Relaxed structures from a DFT study of interstitial N at the I1 stacking fault on (0001) in Ru (P63/mmc)

They can include metastable forms and reference structures, such as a clean host or a free molecule. Learned potentials proposed many of the starting structures, and made any amorphous part.

A guest at one site (NRu132), relaxed in r2SCAN:
133
Lattice="8.1128 -4.6839 0 0 9.3679 0 -1.3521 0.7807 23.4827" pbc="T T T"
Ru 6.768 -3.907 2.1
Ru 2.711 -1.565 2.101
Ru 5.415 -1.565 2.101
Ru 1.359 0.777 2.105
Ru 4.064 0.777 2.098
Ru 6.768 0.777 2.101
Ru 0.007 3.119 2.107
Ru 2.712 3.119 2.105
Ru 5.415 3.119 2.101
Ru 1.359 5.46 2.1
Ru 4.063 5.46 2.101
Ru 0.007 7.803 2.101
Ru 4.063 -2.344 4.234
Ru 6.765 -2.343 4.237
Ru 2.709 -0.005 4.237
Ru 5.415 -0.003 4.234
Ru 1.358 2.339 4.226
Ru 4.063 2.341 4.237
Ru 6.766 2.338 4.234
Ru 0.004 4.681 4.237
Ru 2.713 4.683 4.238
Ru 5.413 4.678 4.233
Ru 1.359 7.025 4.233
Ru 0.005 9.361 4.238
Ru 6.765 -3.907 6.347
Ru 1.358 5.463 6.347
Ru 2.71 -1.565 6.369
Ru 5.412 -1.565 6.368
Ru 1.358 0.774 6.361
Ru 4.063 0.777 6.35
Ru 6.766 0.78 6.368
Ru 0.003 3.121 6.363
Ru 2.713 3.121 6.361
Ru 5.415 3.12 6.369
Ru 4.063 5.464 6.368
Ru 0.004 7.801 6.368
Ru 1.356 2.34 8.436
Ru 4.06 -2.344 8.473
Ru 6.756 -2.349 8.475
Ru 2.715 -0.009 8.475
Ru 5.414 -0.003 8.465
Ru 4.07 2.338 8.475
Ru 6.764 2.34 8.473
Ru 0.004 4.692 8.475
Ru 2.711 4.691 8.474
Ru 5.414 4.682 8.464
Ru 1.357 7.022 8.464
Ru -0.003 9.359 8.474
Ru 1.349 0.656 10.576
Ru 4.105 0.753 10.624
Ru -0.106 3.184 10.574
Ru 2.811 3.188 10.576
Ru 6.717 5.434 10.623
Ru 1.358 5.518 10.623
Ru 5.422 -1.547 10.662
Ru 6.755 0.762 10.662
Ru 5.396 3.132 10.662
Ru 4.059 5.45 10.662
Ru 0.014 7.812 10.662
Ru 2.69 7.813 10.662
N 1.351 2.343 11.586
Ru 5.415 -3.122 12.83
Ru 4.049 -0.766 12.832
Ru 6.735 -0.766 12.849
Ru 5.392 1.561 12.832
Ru 4.074 3.919 12.849
Ru 6.76 3.916 12.831
Ru 0.003 6.239 12.83
Ru 2.693 6.24 12.831
Ru 1.347 8.565 12.849
Ru -0.068 1.525 12.865
Ru 2.764 1.527 12.865
Ru 1.35 3.98 12.865
Ru 5.399 -1.558 14.948
Ru 6.754 0.787 14.948
Ru 5.406 3.127 14.947
Ru 4.053 5.471 14.948
Ru -0.007 7.807 14.948
Ru 2.7 7.807 14.947
Ru 1.347 0.777 14.962
Ru 4.062 0.778 14.972
Ru -0.013 3.13 14.96
Ru 2.705 3.129 14.962
Ru 1.346 5.481 14.969
Ru 6.744 5.463 14.969
Ru 4.051 -0.779 17.079
Ru 6.753 -0.776 17.081
Ru -0.01 1.563 17.075
Ru 2.702 1.563 17.074
Ru 5.405 1.565 17.079
Ru 1.346 3.911 17.075
Ru 4.052 3.908 17.08
Ru 6.755 3.905 17.078
Ru 2.7 6.25 17.078
Ru 5.401 6.249 17.077
Ru -0.007 6.25 17.077
Ru 1.346 8.589 17.08
Ru 6.755 -3.899 19.216
Ru 2.696 -1.556 19.211
Ru 5.402 -1.557 19.212
Ru 1.345 0.786 19.207
Ru 4.048 0.786 19.214
Ru 6.753 0.784 19.212
Ru -0.005 3.126 19.207
Ru 2.696 3.127 19.207
Ru 5.401 3.127 19.211
Ru 1.346 5.468 19.216
Ru 4.049 5.469 19.212
Ru -0.007 7.811 19.212
Ru 5.406 -3.121 21.335
Ru 1.349 -0.779 21.34
Ru 4.055 -0.779 21.338
Ru 6.759 -0.779 21.338
Ru -0.001 1.562 21.336
Ru 2.701 1.563 21.336
Ru 5.406 1.562 21.338
Ru 1.351 3.905 21.336
Ru 4.053 3.905 21.34
Ru 6.759 3.905 21.338
Ru -0.002 6.247 21.335
Ru 2.702 6.246 21.338
Ru 2.706 -1.562 23.457
Ru 5.411 -1.562 23.461
Ru -1.348 0.779 23.464
Ru 1.353 0.78 23.461
Ru 4.06 0.779 23.462
Ru 0.001 3.122 23.453
Ru 2.705 3.123 23.461
Ru 5.41 3.122 23.457
Ru -1.35 5.463 23.461
Ru 1.355 5.462 23.464
Ru 4.058 5.464 23.46
Ru 0.002 7.806 23.46

A guest at one site (NRu132), relaxed in r2SCAN:
133
Lattice="8.1128 -4.6839 0 0 9.3679 0 -1.3521 0.7807 23.4827" pbc="T T T"
Ru 2.713 -1.565 2.094
Ru 5.414 -1.565 2.087
Ru 1.359 0.776 2.087
Ru 4.064 0.775 2.094
Ru 6.768 0.776 2.091
Ru 0.009 3.12 2.094
Ru 2.711 3.12 2.093
Ru 5.418 3.12 2.087
Ru 1.359 5.458 2.087
Ru 4.064 5.46 2.091
Ru 6.767 5.458 2.094
Ru 0.005 7.802 2.093
Ru 6.763 -2.344 4.207
Ru 2.718 -0.008 4.224
Ru 5.418 -0.003 4.224
Ru 1.359 2.347 4.222
Ru 4.066 2.34 4.208
Ru 6.765 2.335 4.225
Ru 0.005 4.683 4.225
Ru 2.713 4.684 4.225
Ru 5.411 4.68 4.225
Ru 1.358 7.019 4.208
Ru 4.064 7.019 4.224
Ru -0.001 9.359 4.222
Ru 6.746 -3.895 6.341
Ru 5.417 -1.566 6.348
Ru 1.358 0.777 6.303
Ru 4.083 0.79 6.341
Ru -0.015 3.132 6.341
Ru 2.732 3.131 6.341
Ru 5.412 3.118 6.348
Ru 1.358 5.464 6.348
Ru 0.006 7.778 6.341
Ru 2.71 7.779 6.341
Ru 6.766 0.777 6.366
Ru 4.062 5.461 6.366
Ru 2.826 -0.07 8.38
Ru 1.358 2.481 8.377
Ru -0.118 9.293 8.377
Ru 4.064 -2.345 8.483
Ru 6.753 -2.337 8.474
Ru 5.415 -0.005 8.483
Ru 4.075 2.347 8.474
Ru 6.76 2.337 8.483
Ru 0.005 4.684 8.483
Ru 2.708 4.687 8.483
Ru 5.411 4.68 8.483
Ru 1.357 7.007 8.474
N 1.351 0.781 9.169
Ru 5.413 -1.564 10.656
Ru 4.099 0.804 10.685
Ru 6.758 0.78 10.661
Ru -0.037 3.145 10.685
Ru 2.741 3.149 10.686
Ru 5.402 3.117 10.655
Ru 1.354 5.473 10.655
Ru 4.056 5.467 10.661
Ru 6.723 5.485 10.685
Ru -0.004 7.761 10.686
Ru 2.705 7.758 10.685
Ru 1.35 0.782 11.008
Ru 5.403 -3.116 12.838
Ru 4.056 -0.78 12.84
Ru 6.752 -0.779 12.838
Ru 5.405 1.568 12.839
Ru 1.348 3.913 12.84
Ru 4.056 3.906 12.838
Ru 6.751 3.902 12.84
Ru -0.002 6.244 12.838
Ru 2.696 6.245 12.839
Ru -0.047 1.588 12.891
Ru 2.743 1.589 12.889
Ru 1.347 8.54 12.889
Ru 5.402 -1.558 14.949
Ru 6.755 0.784 14.946
Ru 4.05 5.468 14.946
Ru 2.706 -1.561 14.959
Ru 1.345 0.785 14.971
Ru 4.057 0.779 14.959
Ru -0.005 3.137 14.958
Ru 2.697 3.135 14.957
Ru 5.403 3.127 14.951
Ru 1.345 5.467 14.951
Ru 6.746 5.462 14.958
Ru -0.015 7.806 14.957
Ru 5.401 -3.119 17.08
Ru 4.052 -0.778 17.085
Ru 6.753 -0.776 17.08
Ru -0.009 1.567 17.078
Ru 2.701 1.568 17.079
Ru 5.404 1.565 17.079
Ru 1.345 3.909 17.085
Ru 4.05 3.91 17.08
Ru 6.752 3.906 17.085
Ru -0.009 6.248 17.08
Ru 2.699 6.247 17.079
Ru 1.344 8.587 17.079
Ru 6.753 -3.899 19.209
Ru 2.696 -1.557 19.209
Ru 5.402 -1.558 19.211
Ru 1.344 0.785 19.209
Ru 4.049 0.785 19.209
Ru 6.753 0.785 19.212
Ru -0.007 3.128 19.209
Ru 2.697 3.128 19.208
Ru 5.4 3.126 19.213
Ru 1.345 5.47 19.213
Ru 4.049 5.469 19.212
Ru -0.008 7.811 19.208
Ru 5.407 -3.121 21.333
Ru 1.349 -0.779 21.331
Ru 4.055 -0.78 21.332
Ru 6.759 -0.78 21.333
Ru -0.001 1.562 21.323
Ru 2.701 1.563 21.331
Ru 5.405 1.563 21.332
Ru 1.35 3.904 21.332
Ru 4.054 3.904 21.331
Ru 6.759 3.905 21.332
Ru -0.002 6.247 21.331
Ru 2.701 6.247 21.332
Ru -1.349 5.462 23.45
Ru 4.06 5.463 23.45
Ru 2.705 -1.562 23.451
Ru 5.411 -1.563 23.451
Ru -1.348 0.779 23.453
Ru 1.352 0.781 23.457
Ru 4.057 0.78 23.451
Ru 0.003 3.12 23.453
Ru 2.706 3.121 23.452
Ru 5.41 3.122 23.451
Ru 1.353 5.463 23.451
Ru 0.002 7.805 23.452

A guest at one site (NRu132), relaxed in r2SCAN:
133
Lattice="8.1128 -4.6839 0 0 9.3679 0 -1.3521 0.7807 23.4827" pbc="T T T"
Ru 6.767 -3.907 2.097
Ru 5.416 -1.569 2.096
Ru 1.358 0.775 2.106
Ru 4.066 0.775 2.106
Ru 6.77 0.778 2.096
Ru 0.007 3.119 2.1
Ru 2.712 3.12 2.106
Ru 5.418 3.119 2.099
Ru 1.358 5.461 2.097
Ru 4.067 5.461 2.096
Ru 0.008 7.799 2.096
Ru 2.712 7.801 2.099
Ru 6.763 -2.344 4.233
Ru 2.711 -0.012 4.225
Ru 5.428 -0.011 4.214
Ru 1.354 2.341 4.224
Ru 4.07 2.342 4.225
Ru 6.772 2.34 4.233
Ru 0.003 4.683 4.233
Ru 2.711 4.692 4.213
Ru 5.418 4.683 4.233
Ru 1.357 7.018 4.233
Ru 4.064 7.017 4.233
Ru -0.004 9.358 4.213
Ru 1.256 0.718 6.34
Ru 4.163 0.719 6.337
Ru -0.025 3.137 6.349
Ru 5.45 3.138 6.348
Ru 2.71 3.237 6.34
Ru 2.712 7.763 6.348
Ru 6.775 -3.912 6.377
Ru 5.415 -1.556 6.379
Ru 6.759 0.772 6.379
Ru 1.367 5.457 6.377
Ru 4.055 5.458 6.379
Ru 0.005 7.811 6.379
N 2.711 1.557 7.448
Ru 6.773 -2.338 8.489
Ru 2.71 -0.114 8.532
Ru 5.447 -0.022 8.52
Ru 6.758 2.347 8.49
Ru 1.266 2.391 8.533
Ru 4.158 2.394 8.532
Ru 0.002 4.671 8.489
Ru 2.708 4.724 8.52
Ru 5.417 4.671 8.489
Ru 1.367 7.025 8.489
Ru 4.051 7.026 8.49
Ru -0.033 9.345 8.52
Ru 5.415 -1.561 10.676
Ru 1.336 0.768 10.689
Ru 4.069 0.773 10.688
Ru 6.763 0.775 10.676
Ru -0.009 3.128 10.697
Ru 2.707 3.143 10.689
Ru 5.406 3.127 10.698
Ru 1.351 5.469 10.675
Ru 4.056 5.465 10.677
Ru 6.756 5.463 10.675
Ru -0.001 7.807 10.677
Ru 2.699 7.807 10.698
Ru 5.402 -3.119 12.845
Ru 4.051 -0.78 12.842
Ru 6.752 -0.776 12.847
Ru -0.009 1.565 12.842
Ru 2.698 1.565 12.838
Ru 5.405 1.566 12.842
Ru 1.344 3.909 12.842
Ru 4.054 3.908 12.843
Ru 6.76 3.908 12.847
Ru -0.006 6.249 12.845
Ru 2.7 6.243 12.847
Ru 1.347 8.587 12.843
Ru 6.755 -3.901 14.946
Ru 2.697 -1.557 14.948
Ru 5.402 -1.558 14.947
Ru 1.347 0.786 14.945
Ru 4.049 0.785 14.944
Ru 6.755 0.784 14.947
Ru -0.006 3.126 14.946
Ru 2.697 3.124 14.945
Ru 5.401 3.126 14.948
Ru 1.347 5.468 14.946
Ru 4.049 5.469 14.949
Ru -0.008 7.81 14.949
Ru 5.402 -3.118 17.076
Ru 1.344 -0.775 17.073
Ru 4.051 -0.776 17.075
Ru 6.755 -0.777 17.073
Ru -0.005 1.564 17.075
Ru 2.698 1.565 17.077
Ru 5.402 1.564 17.075
Ru 1.347 3.906 17.075
Ru 4.048 3.907 17.073
Ru 6.754 3.907 17.076
Ru -0.007 6.249 17.076
Ru 2.697 6.249 17.076
Ru 6.753 -3.899 19.207
Ru 2.696 -1.555 19.208
Ru 5.401 -1.557 19.209
Ru 1.345 0.784 19.21
Ru 4.048 0.785 19.208
Ru 6.753 0.784 19.209
Ru -0.008 3.127 19.208
Ru 2.697 3.127 19.21
Ru 5.399 3.127 19.208
Ru 1.344 5.469 19.207
Ru 4.049 5.468 19.209
Ru -0.007 7.811 19.209
Ru 5.406 -3.122 21.332
Ru 1.35 -0.779 21.329
Ru 4.054 -0.779 21.332
Ru 6.76 -0.78 21.329
Ru -0.003 1.562 21.331
Ru 2.702 1.563 21.332
Ru 5.406 1.562 21.332
Ru 1.35 3.905 21.331
Ru 4.054 3.904 21.329
Ru 6.757 3.905 21.331
Ru -0.002 6.247 21.332
Ru 2.701 6.247 21.331
Ru 2.705 -1.562 23.454
Ru 5.413 -1.561 23.454
Ru -1.348 0.78 23.453
Ru 1.354 0.781 23.458
Ru 4.056 0.781 23.454
Ru 0.004 3.12 23.457
Ru 2.705 3.12 23.458
Ru 5.409 3.122 23.454
Ru -1.35 5.461 23.454
Ru 1.355 5.461 23.453
Ru 4.059 5.461 23.455
Ru 0.004 7.806 23.455

A guest at one site (NRu132), relaxed in r2SCAN:
133
Lattice="8.1128 -4.6839 0 0 9.3679 0 -1.3521 0.7807 23.4827" pbc="T T T"
Ru 2.707 -0.117 0.015
Ru 5.446 -0.022 0.01
Ru 1.255 2.398 0.016
Ru 4.159 2.398 0.015
Ru 2.708 4.723 0.009
Ru 8.081 4.661 0.009
Ru 5.419 -1.569 2.125
Ru 1.353 0.772 2.131
Ru 4.071 0.772 2.132
Ru 6.772 0.775 2.125
Ru -0.003 3.124 2.142
Ru 2.712 3.126 2.131
Ru 5.428 3.125 2.142
Ru 1.359 5.464 2.123
Ru 4.066 5.463 2.125
Ru 6.765 5.459 2.123
Ru 0.006 7.799 2.125
Ru 2.712 7.789 2.142
Ru 4.066 -2.347 4.263
Ru 6.766 -2.348 4.263
Ru 2.711 -0.005 4.254
Ru 5.417 -0.005 4.26
Ru 1.357 2.339 4.255
Ru 4.065 2.339 4.254
Ru 6.77 2.336 4.263
Ru 0.008 4.682 4.263
Ru 2.711 4.681 4.259
Ru 5.415 4.682 4.263
Ru 1.356 7.021 4.263
Ru 0.005 9.363 4.259
Ru 6.769 -3.908 6.389
Ru 2.71 -1.563 6.391
Ru 5.415 -1.564 6.39
Ru 1.36 0.777 6.387
Ru 4.061 0.778 6.387
Ru 6.766 0.776 6.39
Ru 0.008 3.118 6.392
Ru 2.711 3.117 6.387
Ru 5.413 3.119 6.391
Ru 1.36 5.459 6.389
Ru 4.062 5.461 6.39
Ru 0.006 7.804 6.39
Ru 4.06 -2.345 8.492
Ru 6.765 -2.345 8.492
Ru 0.005 -0.002 8.492
Ru 2.71 -0.003 8.492
Ru 5.412 -0.002 8.492
Ru 1.358 2.338 8.491
Ru 4.062 2.339 8.492
Ru 6.765 2.34 8.492
Ru 0.005 4.681 8.492
Ru 2.708 4.681 8.492
Ru 5.415 4.682 8.492
Ru 1.357 7.021 8.492
Ru 6.767 -3.906 10.657
Ru 2.7 -1.557 10.657
Ru 5.412 -1.555 10.657
Ru 1.349 0.775 10.657
Ru 4.06 0.779 10.657
Ru 6.757 0.774 10.657
Ru -0.003 3.124 10.657
Ru 2.708 3.128 10.657
Ru 5.403 3.125 10.657
Ru 1.357 5.46 10.657
Ru 4.053 5.458 10.657
Ru 0.004 7.813 10.657
Ru 5.404 -3.121 12.821
Ru 1.349 -0.778 12.821
Ru 4.051 -0.778 12.821
Ru 6.757 -0.779 12.821
Ru -0.005 1.564 12.822
Ru 2.699 1.564 12.823
Ru 5.404 1.564 12.821
Ru 1.347 3.906 12.822
Ru 4.052 3.905 12.821
Ru 6.755 3.905 12.821
Ru -0.004 6.248 12.821
Ru 2.699 6.249 12.821
Ru 6.757 -3.9 14.922
Ru 2.697 -1.557 14.924
Ru 5.403 -1.557 14.923
Ru 1.346 0.786 14.926
Ru 4.049 0.785 14.921
Ru 6.754 0.783 14.923
Ru -0.005 3.125 14.926
Ru 2.696 3.126 14.926
Ru 5.401 3.127 14.924
Ru 1.347 5.466 14.922
Ru 4.051 5.467 14.924
Ru -0.005 7.81 14.924
Ru 5.4 -3.117 17.05
Ru 4.049 -0.779 17.05
Ru 6.753 -0.776 17.053
Ru -0.008 1.564 17.06
Ru 2.7 1.564 17.058
Ru 5.403 1.567 17.05
Ru 1.345 3.908 17.06
Ru 4.051 3.908 17.054
Ru 6.755 3.904 17.05
Ru -0.009 6.25 17.05
Ru 2.7 6.25 17.05
Ru 1.346 8.589 17.054
Ru 5.397 -1.556 19.188
Ru 1.345 0.777 19.182
Ru 4.059 0.779 19.171
Ru 6.751 0.788 19.188
Ru -0.014 3.13 19.182
Ru 2.704 3.131 19.182
Ru 5.405 3.128 19.19
Ru 1.345 5.482 19.171
Ru 4.051 5.472 19.188
Ru 6.742 5.462 19.171
Ru -0.009 7.808 19.188
Ru 2.698 7.807 19.19
Ru 4.057 -0.769 21.329
Ru 6.724 -0.759 21.303
Ru -0.102 1.504 21.298
Ru 2.802 1.505 21.298
Ru 5.398 1.555 21.329
Ru 4.089 3.925 21.304
Ru 6.755 3.914 21.329
Ru 1.35 4.02 21.298
Ru 0.007 6.244 21.33
Ru 2.692 6.245 21.329
Ru 5.413 6.239 21.33
Ru 1.349 8.548 21.304
N 1.352 2.342 22.398
Ru 5.419 -1.555 23.467
Ru 6.761 0.768 23.467
Ru 5.404 3.128 23.466
Ru 4.062 5.454 23.467
Ru 0.012 7.807 23.467
Ru 2.697 7.808 23.466

A guest at one site (NRu132), relaxed in r2SCAN:
133
Lattice="8.1128 -4.6839 0 0 9.3679 0 -1.3521 0.7807 23.4827" pbc="T T T"
Ru 5.423 0.001 0.006
Ru 1.346 2.348 0.005
Ru 4.069 2.349 0.007
Ru 8.105 4.686 0.005
Ru 1.352 7.011 0.007
Ru 4.062 7.013 0.006
Ru 2.709 -0.003 0.322
Ru 6.766 -3.903 2.123
Ru 5.423 -1.57 2.126
Ru 6.771 0.781 2.122
Ru 0.002 3.117 2.123
Ru 2.712 3.127 2.125
Ru 5.422 3.118 2.123
Ru 1.363 5.455 2.123
Ru 4.061 5.455 2.122
Ru 0 7.797 2.125
Ru 1.308 0.806 2.191
Ru 4.115 0.807 2.19
Ru 2.71 7.742 2.19
Ru 4.073 -2.352 4.27
Ru 6.767 -2.346 4.267
Ru 2.71 -0.004 4.275
Ru 5.425 -0.01 4.27
Ru 1.359 2.35 4.271
Ru 4.062 2.35 4.271
Ru 6.767 2.337 4.267
Ru 0.006 4.679 4.265
Ru 2.711 4.68 4.267
Ru 5.415 4.68 4.265
Ru 1.348 7.017 4.271
Ru -0.004 9.357 4.271
Ru 6.766 -3.906 6.396
Ru 5.415 -1.566 6.401
Ru 1.357 0.777 6.392
Ru 4.064 0.778 6.394
Ru 6.767 0.778 6.396
Ru 0.005 3.12 6.396
Ru 2.71 3.119 6.401
Ru 5.416 3.12 6.395
Ru 1.358 5.459 6.395
Ru 4.062 5.46 6.396
Ru 0.006 7.803 6.401
Ru 2.71 7.801 6.394
Ru 6.765 -2.345 8.496
Ru 0.004 -0.002 8.494
Ru 2.708 -0.003 8.497
Ru 5.413 -0.002 8.493
Ru 1.356 2.339 8.494
Ru 4.062 2.341 8.494
Ru 6.765 2.339 8.496
Ru 0.005 4.681 8.494
Ru 2.708 4.681 8.496
Ru 5.414 4.681 8.494
Ru 1.356 7.021 8.494
Ru 4.06 7.022 8.493
Ru 1.357 0.778 10.645
Ru 6.759 -3.903 10.659
Ru 2.701 -1.556 10.652
Ru 5.41 -1.563 10.654
Ru 4.05 0.78 10.652
Ru 6.763 0.78 10.656
Ru -0.001 3.123 10.659
Ru 2.706 3.121 10.658
Ru 5.407 3.124 10.655
Ru 1.35 5.465 10.655
Ru 4.057 5.463 10.656
Ru 0.002 7.806 10.658
Ru 5.404 -3.121 12.816
Ru 4.052 -0.778 12.817
Ru 6.757 -0.778 12.816
Ru -0.003 1.563 12.82
Ru 2.7 1.564 12.819
Ru 5.403 1.563 12.815
Ru 1.348 3.906 12.818
Ru 4.052 3.906 12.816
Ru 6.756 3.905 12.818
Ru -0.005 6.247 12.816
Ru 2.7 6.249 12.815
Ru 1.347 8.589 12.819
Ru 6.755 -3.898 14.917
Ru 5.404 -1.559 14.912
Ru 1.346 0.784 14.909
Ru 4.05 0.786 14.917
Ru 6.754 0.784 14.918
Ru -0.007 3.125 14.917
Ru 2.7 3.126 14.918
Ru 5.4 3.123 14.912
Ru 1.347 5.471 14.912
Ru 4.05 5.468 14.918
Ru -0.005 7.808 14.918
Ru 2.697 7.809 14.917
Ru 4.053 -0.779 17.028
Ru 6.751 -0.774 17.042
Ru -0.012 1.568 17.045
Ru 2.704 1.568 17.044
Ru 5.406 1.566 17.043
Ru 1.346 3.909 17.029
Ru 4.054 3.91 17.043
Ru 6.752 3.905 17.029
Ru -0.008 6.244 17.043
Ru 2.699 6.245 17.043
Ru 5.398 6.25 17.042
Ru 1.346 8.584 17.044
Ru 1.345 0.784 19.134
Ru 2.724 -1.573 19.166
Ru 5.397 -1.555 19.175
Ru 4.076 0.769 19.166
Ru 6.753 0.785 19.19
Ru 5.405 3.129 19.175
Ru -0.006 3.158 19.166
Ru 2.695 3.158 19.166
Ru 1.345 5.464 19.175
Ru 4.049 5.469 19.19
Ru 6.726 5.452 19.166
Ru -0.035 7.796 19.166
Ru -0.129 1.636 21.203
Ru 2.83 1.637 21.202
Ru 1.349 8.44 21.202
Ru 4.065 -0.786 21.329
Ru 6.753 -0.774 21.332
Ru 5.413 1.564 21.333
Ru 1.351 3.918 21.328
Ru 4.06 3.911 21.331
Ru 6.747 3.897 21.328
Ru -0.005 6.237 21.331
Ru 2.704 6.239 21.333
Ru 5.399 6.248 21.332
N 1.351 0.781 21.967
Ru 5.41 -1.562 23.467
Ru 5.412 3.123 23.465
Ru -1.349 5.463 23.469
Ru 1.354 5.461 23.465
Ru 4.059 5.462 23.469
